Relaxed surfaces of ZrZnIr2 (P4/mmm)

Miller indices refer to the conventional cell with roughly a = 4.2 Å, c = 3.4 Å. A slab's termination, or an adsorbate's site, needn't be the most stable one. Unless it was free, the lattice is the bulk crystal's, which may come from another functional.

A (111) slab (14 Ir, 7 Zn and 7 Zr atoms), relaxed in r2SCAN:
28
Lattice="5.4841 0 0 2.3 4.9785 0 0 0 28.6287" pbc="T T F"
Zn 3.857 2.467 7.458
Zr 7.745 4.954 7.49
Ir 6.623 2.504 7.591
Ir 5.051 4.962 7.591
Zr 5.483 3.507 9.74
Zn 1.566 1.002 9.779
Ir 4.344 1.031 9.775
Ir 2.758 3.511 9.775
Zr 3.172 2.029 12.044
Zn 7.065 4.518 12.042
Ir 5.917 2.03 12.055
Ir 4.325 4.52 12.055
Zr 0.884 0.565 14.314
Ir 3.626 0.565 14.314
Ir 2.034 3.055 14.314
Zn 4.776 3.055 14.314
Zn 2.488 1.591 16.586
Ir 5.228 1.589 16.573
Ir 3.635 4.079 16.573
Zr 6.38 4.081 16.584
Zn 0.202 0.129 18.849
Ir 2.908 0.1 18.854
Ir 1.31 2.598 18.854
Zr 4.069 2.602 18.889
Ir 4.502 1.148 21.038
Ir 2.93 3.605 21.038
Zr 1.807 1.156 21.138
Zn 5.695 3.643 21.171

A (100) slab (8 Ir, 4 Zn and 4 Zr atoms), relaxed in r2SCAN with the first 8 atoms held:
16
Lattice="3.5515 0 0 0 4.1787 0 0 0 29.6256" pbc="T T F"
Zr 0 0 11.679
Ir 1.776 2.089 11.679
Ir 1.776 0 13.768
Zn 0 2.089 13.768
Zr 0 0 15.857
Ir 1.776 2.089 15.857
Ir 1.776 0 17.947
Zn 0 2.089 17.947
Zr 0 0 7.417
Ir 1.776 2.089 7.667
Ir 1.776 0 9.589
Zn 0 2.089 9.615
Ir 1.776 2.089 20.014
Zr 0 0 20.09
Ir 1.776 0 22.023
Zn 0 2.089 22.164

A (101) slab (12 Ir, 6 Zn and 6 Zr atoms), relaxed in r2SCAN with the first 8 atoms held:
24
Lattice="4.1787 0 0 0 5.4841 0 0 0 29.8839" pbc="T T F"
Ir 0 1.858 12.912
Zr 0 4.6 12.912
Ir 2.089 0.266 14.265
Zn 2.089 3.008 14.265
Zr 0 1.416 15.618
Ir 0 4.158 15.618
Ir 2.089 2.566 16.972
Zn 2.089 5.308 16.972
Zr 0 5.462 7.527
Ir 0 2.658 7.693
Ir 2.089 1.105 8.687
Zn 2.089 3.886 8.812
Ir 0 5.038 10.143
Zr 0 2.288 10.223
Zn 2.089 0.704 11.545
Ir 2.089 3.453 11.541
Ir 0 0.955 18.333
Zr 0 3.699 18.368
Zn 2.089 2.092 19.625
Ir 2.089 4.863 19.646
Zr 0 0.534 21.078
Ir 0 3.332 21.061
Ir 2.089 1.733 22.17
Zn 2.089 4.381 22.29

A (001) slab (16 Ir, 8 Zn and 8 Zr atoms), relaxed in r2SCAN:
32
Lattice="5.9096 0 0 0 5.9096 0 0 0 29.206" pbc="T T F"
Zr 0 0 7.756
Zn 2.955 0 8.045
Ir 1.435 1.605 9.225
Ir 4.475 1.605 9.225
Ir 1.435 4.305 9.225
Ir 4.475 4.305 9.225
Zr 0 0 10.943
Zn 2.955 0 10.97
Zn 0 2.955 11.149
Zr 2.955 2.955 11.104
Ir 1.484 1.454 12.827
Ir 4.426 1.454 12.827
Ir 1.484 4.456 12.827
Ir 4.426 4.456 12.827
Zr 0 0 14.62
Zn 2.955 0 14.638
Zn 0 2.955 14.568
Zr 2.955 2.955 14.586
Ir 1.471 1.501 16.379
Ir 4.438 1.501 16.379
Ir 1.471 4.409 16.379
Ir 4.438 4.409 16.379
Zr 0 0 18.102
Zn 2.955 0 18.057
Zn 0 2.955 18.236
Zr 2.955 2.955 18.263
Ir 1.52 1.35 19.981
Ir 4.389 1.35 19.981
Ir 1.52 4.559 19.981
Ir 4.389 4.559 19.981
Zn 0 2.955 21.161
Zr 2.955 2.955 21.45
